Relaxed crystal structures

Ba3ZrTi2O9 (P-3m1), relaxed in r2SCAN:
{"group": "P-3m1", "cell": {"a": 5.742, "c": 7.042}, "sites": [["Ba", "1a", 0, 0, 0], ["Ba", "2d", "1/3", "2/3", 0.3275], ["Zr", "1b", 0, 0, 0.5], ["Ti", "2d", "1/3", "2/3", 0.8375], ["O", "3e", 0.5, 0, 0], ["O", "6i", 0.1719, 0.8281, 0.674]]}

BaNdEuNbO6 (P-1), relaxed in r2SCAN:
{"group": "P-1", "cell": {"a": 5.977, "b": 6.029, "c": 8.467, "alpha": 90.7, "beta": 90.78, "gamma": 89.83}, "sites": [["Ba", "2i", 0.0046, 0.5268, 0.7499], ["Nd", "1a", 0, 0, 0], ["Nd", "1h", 0.5, 0.5, 0.5], ["Eu", "2i", 0.4844, 0.0405, 0.7533], ["Nb", "1b", 0, 0, 0.5], ["Nb", "1e", 0.5, 0.5, 0], ["O", "2i", 0.1001, 0.0014, 0.2725], ["O", "2i", 0.2016, 0.2576, 0.545], ["O", "2i", 0.2323, 0.3067, 0.9671], ["O", "2i", 0.2585, 0.8008, 0.5562], ["O", "2i", 0.317, 0.7744, 0.9486], ["O", "2i", 0.4307, 0.5453, 0.2286]]}
